Relaxed structures: amorphous Ag11Se89

A learned potential made each cell by melting and quenching, and DFT then relaxed it at 0 K.

A cell of the glass, with its volume free (Ag12Se92), relaxed in r2SCAN+rVV10:
104
Lattice="14.2884 0 0 0 14.2884 0 0 0 14.2884" pbc="T T T"
Se 4.5 1.663 0.037
Se 6.233 7.378 0.117
Se 14.18 4.806 0.34
Se 4.023 12.001 0.379
Se 3.483 5.303 0.513
Se 2.366 8.547 0.639
Se 14.188 9.047 0.789
Se 12.664 1.545 1.089
Ag 8.739 7.328 1.145
Se 11.183 6.561 1.208
Se 0.3 12.392 1.247
Se 6.677 14.084 1.162
Se 10.604 10.709 1.359
Se 10.475 13.316 1.452
Se 8.776 2.879 1.587
Se 8.446 10.018 1.573
Se 1.605 4.996 1.937
Se 1.457 14.248 2.011
Ag 4.83 8.31 2.071
Se 5.2 11.044 2.175
Se 6.359 4.966 2.339
Se 13.283 9.046 2.943
Se 13.939 1.061 3.065
Se 12.35 6.857 3.183
Se 10.317 3.437 3.299
Se 9.206 13.735 3.279
Se 7.963 6.198 3.59
Se 4.573 4.697 3.964
Se 7.064 8.269 4.025
Se 3.968 11.53 4.114
Se 5.35 0.388 4.269
Se 3.423 7.891 4.269
Se 2.256 9.926 4.266
Se 8.582 2.874 4.85
Se 9.948 10.067 4.755
Se 12.494 12.66 4.811
Se 3.357 1.45 4.968
Se 0.482 3.694 5.013
Se 10.844 14.247 5.065
Se 1.679 14.133 5.384
Se 8.061 11.166 5.64
Se 0.076 7.324 5.917
Ag 5.305 8.534 5.913
Se 5.447 5.017 6.069
Se 11.752 10.76 6.061
Se 6.741 0.519 6.217
Se 1.521 5.424 6.179
Se 13.603 2.379 6.67
Se 10.629 7.06 6.683
Se 9.398 3.456 6.935
Ag 5.494 2.66 7.183
Se 8.806 5.764 7.215
Se 7.333 9.54 7.178
Se 0.606 11.446 7.368
Se 4.228 10.096 7.715
Se 1.367 13.641 7.727
Se 12.692 4.15 7.928
Se 5.79 13.461 7.869
Se 13.89 8.008 8.083
Se 2.126 2.515 8.543
Se 2.071 9.969 8.571
Se 9.593 13.058 8.624
Se 11.731 7.125 8.817
Ag 0.678 4.982 8.908
Se 3.785 6.555 8.892
Se 11.858 13.124 8.97
Ag 6.389 11.048 9.096
Se 5.807 5.528 9.398
Se 4.265 2.832 9.528
Se 7.274 7.419 9.67
Ag 4.408 0.309 9.841
Se 10.174 9.544 9.804
Se 8.858 1.655 10.172
Ag 12.398 3.044 10.158
Se 8.799 11.476 10.277
Se 0.912 2.172 10.575
Ag 12.156 10.87 10.667
Se 1.556 12.609 10.752
Se 12.169 0.472 10.861
Se 5.835 8.837 10.915
Se 4.969 12.255 10.945
Se 3.128 7.119 11.116
Se 13.852 8.043 11.239
Se 8.551 3.731 11.281
Se 0.958 6.133 11.258
Se 2.058 0.386 11.689
Se 10.032 0.401 11.802
Se 6.604 13.728 11.766
Se 11.011 6.295 11.945
Se 6.324 3.757 12.038
Se 14.141 11.528 12.152
Ag 9.236 8.929 12.277
Se 12.063 4.191 12.423
Se 8.919 6.332 12.951
Se 6.72 9.31 13.074
Se 3.418 3.495 13.312
Se 11.179 10.312 13.353
Ag 12.521 7.768 13.546
Se 3.144 10.123 13.466
Se 13.464 13.277 13.609
Se 7.616 12.843 13.707
Se 6.798 2.058 13.796
Ag 10.083 3.332 13.805
Se 0.053 2.524 14.059

A cell of the glass, with its volume free (Ag10Se88), relaxed in r2SCAN+rVV10:
98
Lattice="13.9635 0 0 0 13.9635 0 0 0 13.9635" pbc="T T T"
Se 6.749 7.877 0.013
Se 7.347 3.643 0.076
Se 2.814 13.839 0.125
Se 7.859 11.167 0.192
Se 3.865 3.936 0.256
Se 10.517 6.606 0.49
Se 11.931 13.504 0.505
Se 12.871 3.062 0.59
Se 4.809 0.786 0.777
Se 3.52 7.444 1.359
Ag 12.028 8.441 1.621
Se 4.625 11.059 1.735
Ag 9.888 11.919 1.72
Se 7.172 2.608 2.176
Se 9.239 5.646 2.193
Se 0.868 11.665 2.249
Se 5.785 13.024 2.216
Se 9.118 1.248 2.277
Se 1.207 1.585 2.526
Se 3.93 4.078 2.573
Se 9.841 9.306 2.621
Se 5.006 6.217 2.721
Se 13.923 6.378 2.662
Se 1.757 7.985 2.782
Se 13.215 10.29 3.122
Ag 12.836 0.54 3.183
Ag 0.997 4.072 3.332
Se 10.803 2.413 3.386
Se 2.913 10.996 3.352
Se 2.723 0.534 4.03
Se 11.142 12.46 3.956
Se 10.492 5.872 4.225
Se 6.102 9.007 4.359
Se 7.228 11.021 4.799
Se 10.429 9.57 4.892
Ag 13.299 6.705 5.109
Se 6.446 4.472 5.217
Se 5.543 12.621 5.219
Se 9.446 13.536 5.252
Se 5.835 2.255 5.36
Se 13.295 3.584 5.524
Se 9.504 7.487 5.606
Se 3.37 2.124 5.654
Se 2.848 6.04 5.662
Se 10.457 1.591 5.799
Se 13.442 13.847 5.875
Se 1.394 12.476 6.133
Se 1.708 7.93 6.383
Se 5.454 8.29 6.52
Se 0.199 1.917 6.927
Se 3.55 9.498 6.985
Ag 11.198 4.432 7.09
Se 0.349 10.652 7.25
Se 12.422 6.778 7.48
Se 8.575 5.103 7.649
Se 5.243 12.248 7.609
Ag 5.98 4.822 7.706
Se 3.439 5.037 7.699
Ag 4.082 0.705 7.783
Ag 9.05 2.548 7.967
Se 10.909 11.813 8.068
Se 0.205 5.444 8.414
Se 7.953 9.616 8.481
Se 7.337 12.953 8.456
Se 6.754 1.286 8.68
Se 10.297 9.636 8.786
Se 2.523 2.313 9.316
Se 12.376 2.91 9.447
Se 10.684 1.291 9.544
Se 9.105 6.32 9.637
Se 0.172 10.965 9.557
Se 12.426 12.681 9.614
Se 2.186 8.199 9.779
Se 5.818 4.024 10.156
Se 1.678 0.308 10.277
Se 0.594 6.47 10.436
Se 5.649 7.421 10.385
Se 6.564 9.563 10.426
Se 3.6 12.918 10.445
Se 3.577 3.953 10.761
Se 7.14 1.644 11.096
Se 9.5 4.691 11.239
Se 11.813 4.367 11.309
Se 8.699 13.822 11.548
Se 12.236 8.703 11.694
Se 3.074 8.514 11.908
Se 6.542 6.261 12.367
Se 6.942 12.41 12.398
Se 11.173 10.565 12.616
Se 3.433 12.045 12.637
Se 0.548 3.391 12.814
Se 11.706 1.621 13.089
Se 1.409 9.728 13.093
Ag 9.14 2.018 13.191
Se 13.096 11.968 13.155
Se 13.663 8.041 13.495
Se 1.877 5.082 13.655
Se 8.874 8.92 13.693

A cell of the glass, with its volume free (Ag12Se91), relaxed in r2SCAN+rVV10:
103
Lattice="14.2429 0 0 0 14.2429 0 0 0 14.2429" pbc="T T T"
Se 4.627 0.993 0.108
Se 7.967 12.362 0.242
Se 11.253 12.357 0.201
Se 13.12 1.279 0.305
Se 13.446 11.77 0.566
Se 2.944 4.337 0.678
Ag 7.644 9.831 0.708
Se 4.805 7.052 0.837
Se 6.848 1.437 1.01
Ag 10.74 1.261 1.344
Se 2.1 10.672 1.32
Se 0.173 13.962 1.316
Se 3.121 2.136 1.517
Se 13.762 7.98 1.547
Se 9.5 8.265 1.79
Se 5.392 9.154 1.974
Se 1.806 8.374 2.068
Se 11.395 4.823 2.221
Se 9.203 3.914 2.326
Se 10.102 11.889 2.415
Se 5.093 11.963 2.877
Se 10.866 9.813 2.998
Se 2.763 11.856 3.224
Se 6.146 1.46 3.256
Se 5.466 3.695 3.474
Se 1.297 5.43 3.489
Se 10.801 0.493 3.732
Se 11.334 6.474 3.893
Se 6.546 8.352 3.916
Se 13.874 12.598 4.219
Se 12.086 2.352 4.456
Ag 2.968 3.954 4.636
Se 4.836 6.929 4.61
Se 9.069 3.461 4.741
Se 7.979 12.516 4.801
Ag 8.49 0.867 5.057
Se 7.123 4.74 5.056
Se 0.407 6.514 5.375
Se 0.65 0.058 5.498
Ag 5.461 11.731 5.451
Se 3.232 8.306 5.621
Se 12.551 5.491 5.687
Se 13.005 10.921 5.653
Se 4.843 0.894 5.913
Se 13.144 1.42 6.34
Se 9.091 7.245 6.263
Se 3.182 2.372 6.622
Se 0.66 9.814 6.563
Se 3.292 12.814 6.626
Se 8.879 11.876 6.865
Se 10.745 13.404 7.031
Se 10.643 8.709 7.121
Se 6.842 1.177 7.212
Ag 6.536 3.96 7.463
Se 1.676 11.565 7.825
Se 2.47 5.498 7.941
Se 7.295 7.193 7.926
Se 3.335 7.726 7.925
Se 5.601 10.697 7.888
Se 10.189 3.232 8.033
Ag 6.756 13.045 8.389
Se 12.204 7.471 8.509
Se 12.001 12.067 8.464
Se 4.273 4.202 8.842
Se 7.396 9.326 8.8
Ag 0.686 8.389 9.053
Se 11.095 1.546 9.392
Se 0.497 0.309 9.546
Se 8.376 3.84 9.451
Ag 3.581 10.39 9.453
Se 3.837 0.874 9.795
Se 0.317 2.651 9.963
Se 0.694 5.988 10.341
Se 12.232 8.996 10.333
Se 8.964 5.907 10.417
Se 9.063 11.781 10.584
Se 5.747 1.912 10.722
Se 11.294 12.595 10.678
Se 5.037 5.395 10.883
Se 1.488 10.058 10.94
Se 7.69 13.696 10.87
Se 12.414 2.651 10.978
Se 3.674 13.099 10.98
Se 5.577 9.445 11.224
Se 10.076 8.694 11.307
Se 0.112 13.503 11.553
Ag 2.904 6.574 11.684
Se 13.283 6.34 11.984
Se 4.856 3.406 12.306
Se 10.098 5.29 12.469
Se 7.281 8.401 12.704
Se 2.201 13.615 12.733
Se 2.365 8.858 12.8
Se 6.414 12.936 12.844
Se 1.652 3.87 12.972
Se 4.281 10.241 13.024
Ag 9.601 10.696 13.067
Se 9.881 1.717 13.241
Se 8.687 3.696 13.48
Se 13.723 4.498 13.533
Se 13.417 8.497 13.575
Se 6.576 6.377 13.668
Ag 10.738 8.162 13.811

A cell of the glass, with its volume free (Ag10Se87), relaxed in r2SCAN+rVV10:
97
Lattice="14.022 0 0 0 14.022 0 0 0 14.022" pbc="T T T"
Se 7.316 11.607 0.545
Se 13.373 13.204 0.621
Se 12.495 4.106 0.818
Se 13.792 9.605 0.761
Ag 3.282 11.9 0.834
Se 5.356 10.069 1.044
Se 12.06 6.352 1.253
Ag 6.238 1.146 1.372
Se 7.241 6.104 1.389
Se 3.474 6.865 1.512
Se 12.278 1.015 1.724
Se 10.08 0.334 1.938
Se 1.692 10.071 2.004
Se 5.153 5.391 2.211
Se 10.813 9.471 2.352
Se 3.136 2.891 2.476
Se 7.273 12.897 2.455
Se 1.903 13.485 2.736
Se 13.882 6.924 2.826
Se 1.173 1.809 2.944
Se 8.569 9.332 2.943
Ag 10.319 5.58 3.088
Se 8.161 7.002 3.408
Ag 13.915 11.391 3.399
Se 6.539 2.552 3.663
Se 3.986 13.449 3.725
Se 0.299 4.836 3.75
Se 10.953 3.181 3.892
Se 10.28 12.97 4.011
Se 5.018 8.1 4.317
Se 11.843 9.635 4.481
Se 5.506 10.397 4.521
Se 12.476 13.173 4.578
Ag 4.273 3.125 4.849
Ag 8.682 3.856 4.832
Se 6.904 0.578 5.008
Se 11.758 7.327 5.13
Se 2.832 7.762 5.079
Se 12.631 4.165 5.281
Se 1.398 10.826 5.864
Se 7.386 10.814 5.913
Se 8.895 0.764 6.101
Se 2.028 3.21 6.118
Se 3.673 13.584 6.187
Se 9.714 7.285 6.359
Se 1.421 13.133 6.406
Se 7.347 4.864 6.777
Se 5.288 3.951 7.114
Se 3.167 6.629 7.113
Se 0.906 9.642 7.837
Se 11.943 0.307 7.919
Se 12.619 9.323 7.893
Se 6.557 11.59 7.944
Se 10.649 12.371 7.855
Se 2.449 2.066 8.063
Se 13.871 5.84 8.067
Se 5.714 1.719 8.189
Se 6.309 7.91 8.209
Se 7.982 1.838 8.371
Se 10.343 4.508 8.642
Se 10.272 6.826 8.602
Se 3.956 8.252 8.584
Se 12.742 3.942 8.806
Ag 8.305 13.457 9.237
Se 11.646 10.867 9.366
Se 7.035 9.695 9.46
Se 10.817 1.445 9.658
Se 0.824 6.673 10.025
Se 2.828 5.341 10.14
Se 4.26 13.098 10.086
Se 1.907 3.206 10.202
Se 2.183 11.967 10.162
Se 13.94 0.541 11.148
Se 8.61 11.935 11.282
Se 7.795 7.085 11.366
Ag 12.262 2.424 11.516
Ag 5.997 11.639 11.529
Se 10.012 3.72 11.699
Se 5.76 3.894 11.689
Se 12.398 8.664 11.777
Se 4.166 0.837 11.918
Se 11.216 6.597 11.866
Se 5.767 6.237 12.231
Se 1.951 11.2 12.335
Se 2.847 8.956 12.528
Se 5.262 9.365 12.817
Se 13.784 3.993 12.883
Se 0.231 7.935 13.04
Se 7.861 1.199 13.11
Se 9.235 13.205 13.15
Se 0.907 0.296 13.193
Se 9.356 7.247 13.159
Se 2.931 6.096 13.401
Se 5.076 13.367 13.529
Se 4.78 2.917 13.629
Ag 2.217 3.507 13.594
Se 9.309 2.926 13.779

A cell of the glass, with its volume free (Ag12Se91), relaxed in r2SCAN+rVV10:
103
Lattice="14.1054 0 0 0 14.1054 0 0 0 14.1054" pbc="T T T"
Se 2.345 13.87 0.31
Se 11.23 10.903 0.544
Se 0.336 2.694 0.65
Se 0.89 8.797 0.699
Se 5.193 9.876 0.666
Se 8.795 5.574 0.754
Se 5.795 0.665 0.909
Se 11.673 0.712 0.942
Se 8.873 8.047 0.953
Se 1.535 11.163 1.079
Ag 2.692 3.663 1.26
Se 9.487 0.333 1.669
Se 6.785 2.607 1.691
Se 5.177 4.341 1.849
Ag 5.972 7.816 2.064
Se 3.677 11.042 2.087
Se 13.327 8.366 2.238
Se 7.391 11.299 2.302
Se 3.153 7.352 2.797
Ag 13.384 1.759 2.914
Se 12.868 4.906 2.938
Se 1.737 5.48 2.943
Se 10.066 8.375 2.899
Se 10.956 3.499 2.983
Se 9.023 4.872 2.984
Se 9.133 12.73 3.352
Se 3.408 1.831 3.519
Se 1.463 0.538 3.715
Ag 1.185 11.526 3.78
Se 12.89 12.512 3.76
Se 6.988 6.861 4.281
Se 0.341 8.873 4.311
Ag 10.859 10.942 4.491
Se 6.601 11.102 4.52
Se 5.057 12.962 4.674
Se 8.594 8.639 4.867
Se 7.607 1.421 5
Se 3.376 3.659 5.041
Se 3.491 8.165 4.979
Se 11.835 1.463 5.176
Se 13.347 5.433 5.282
Se 12.466 9.107 5.495
Se 3.157 11.836 5.544
Se 5.231 6.853 5.834
Se 12.836 13.522 5.867
Se 11.379 6.339 6.108
Se 6.893 3.341 6.175
Ag 1.022 0.905 6.26
Se 8.835 0.199 6.599
Ag 13.244 3.038 6.683
Se 4.699 2.837 6.85
Se 10.105 4.335 6.841
Se 9.762 11.058 6.932
Se 1.177 9.682 7.178
Se 3.105 13.563 7.298
Se 8.299 8.683 7.686
Se 1.509 2.975 7.852
Se 6.039 11.766 8.02
Se 7.262 6.433 8.141
Se 3.487 9.603 8.078
Se 0.525 6.081 8.168
Se 11.743 10.786 8.159
Se 7.347 13.776 8.339
Se 2.966 5.99 8.566
Se 0.121 8.305 8.739
Se 9.193 5.297 8.804
Se 1.966 12.603 9.123
Se 7.022 10.049 9.243
Se 10.587 1.642 9.259
Se 0.099 14.079 9.298
Se 12.057 3.668 9.459
Se 3.259 7.977 9.735
Se 1.266 1.956 9.986
Ag 8.909 12.815 10.299
Se 11.441 7.381 10.355
Se 11.005 11.216 10.37
Se 5.719 1.619 10.93
Se 7.642 3.006 11.051
Se 3.439 4.124 11.152
Se 10.624 0.695 11.315
Se 9.762 8.727 11.287
Se 0.877 10.807 11.273
Ag 12.948 12.755 11.304
Se 13.012 3.395 11.558
Se 8.52 6.662 11.835
Se 13.23 7.609 11.823
Se 6.802 12.453 11.844
Se 6.373 7.572 11.866
Se 3.014 10.771 12.265
Ag 6.759 9.999 12.372
Se 4.361 2.409 12.636
Se 9.01 2.139 12.676
Se 3.672 13.019 12.66
Se 2.169 5.183 12.778
Se 11.374 4.561 12.943
Ag 13.14 10.053 13.004
Se 0.576 0.9 13.256
Se 9.177 11.344 13.391
Se 3.561 6.915 13.62
Se 12.658 6.282 13.796
Ag 7.771 13.525 13.93
Se 5.702 5.944 14.038
Se 12.655 12.702 14.008

A cell of the glass, with its volume free (Ag10Se87), relaxed in r2SCAN+rVV10:
97
Lattice="14.0394 0 0 0 14.0394 0 0 0 14.0394" pbc="T T T"
Ag 9.298 5.276 0.067
Se 9.194 2.638 0.246
Se 10.832 12.003 0.33
Se 1.492 6.675 0.442
Se 5.745 1.366 0.59
Se 11.412 1.879 0.63
Se 13.09 11.296 0.67
Se 2.077 13.405 0.686
Se 3.838 9.9 1.093
Se 12.413 4.715 1.377
Se 1.65 4.564 1.503
Se 7.685 6.56 1.638
Se 10.946 8.875 1.599
Ag 5.328 7.858 1.687
Ag 7.748 1.741 2.194
Se 3.907 4.481 2.17
Se 3.2 0.514 2.349
Se 2.023 9.959 2.522
Se 5.813 12.519 2.509
Se 7.443 10.797 2.726
Ag 10.23 4.35 2.795
Se 9.074 8.05 2.888
Se 13.699 7.098 3.345
Se 12.329 9.005 3.526
Se 10.664 12.205 3.528
Se 9.856 1.811 3.624
Se 13.347 2.455 3.823
Se 6.486 0.266 3.865
Se 6.691 4.078 3.992
Se 12.844 12.828 4.027
Ag 2.008 7.863 4.152
Se 3.441 5.456 4.303
Se 2.079 0.337 4.44
Ag 12.639 4.946 4.392
Se 4.813 7.375 4.38
Se 2.943 11.225 4.468
Se 6.317 10.143 4.749
Se 1.559 2.594 4.797
Se 9.799 5.768 5
Ag 7.203 6.398 4.955
Se 12.569 0.759 5.296
Ag 10.517 8.604 5.574
Se 9.919 11.397 5.708
Se 9.193 1.949 5.828
Se 6.396 2.818 5.887
Se 7.706 8.714 5.947
Se 1.801 10.385 6.314
Se 4.858 13.306 6.399
Se 3.951 2.968 6.455
Se 10.108 4.098 6.629
Se 1.602 6.853 6.692
Se 0.012 5.175 6.766
Se 10.967 12.757 7.267
Se 0.821 12.289 7.435
Se 12.167 8.364 7.558
Se 3.866 0.991 7.712
Se 6.802 5.532 7.915
Se 6.526 12.633 7.971
Se 12.234 6.144 8.082
Se 3.996 7.852 8.209
Se 12.813 11.571 8.246
Se 13.64 1.768 8.582
Se 8.183 7.355 8.565
Se 5.463 10.589 8.644
Se 11.679 2.911 9.209
Se 1.314 3.236 9.223
Se 4.859 5.915 9.189
Ag 1.74 7.794 9.314
Se 3.532 11.346 9.736
Se 9.553 0.104 9.752
Se 9.734 10.262 9.778
Se 9.731 6.334 10.048
Se 8.393 12.197 10.329
Se 7.983 3.311 10.661
Se 2.498 1.921 10.775
Se 13.815 8.032 10.814
Se 5.693 3.02 11.096
Se 11.688 3.007 11.536
Se 5.691 8.3 11.541
Se 5.083 13.79 11.524
Se 8.21 5.552 11.619
Se 12.786 5.259 11.686
Se 10.625 9.632 11.802
Ag 9.066 1.276 11.968
Se 4.006 11.692 12.006
Se 1.08 9.266 12.348
Se 2.698 6.299 12.499
Se 0.071 11.368 12.587
Se 1.841 2.615 12.938
Se 6.892 9.773 12.867
Se 6.827 13.981 13.019
Se 4.98 6.613 13.096
Se 8.917 8.513 13.059
Se 11.182 13.983 13.203
Se 5.62 3.493 13.396
Se 11.787 6.147 13.614
Se 0.517 0.894 13.797
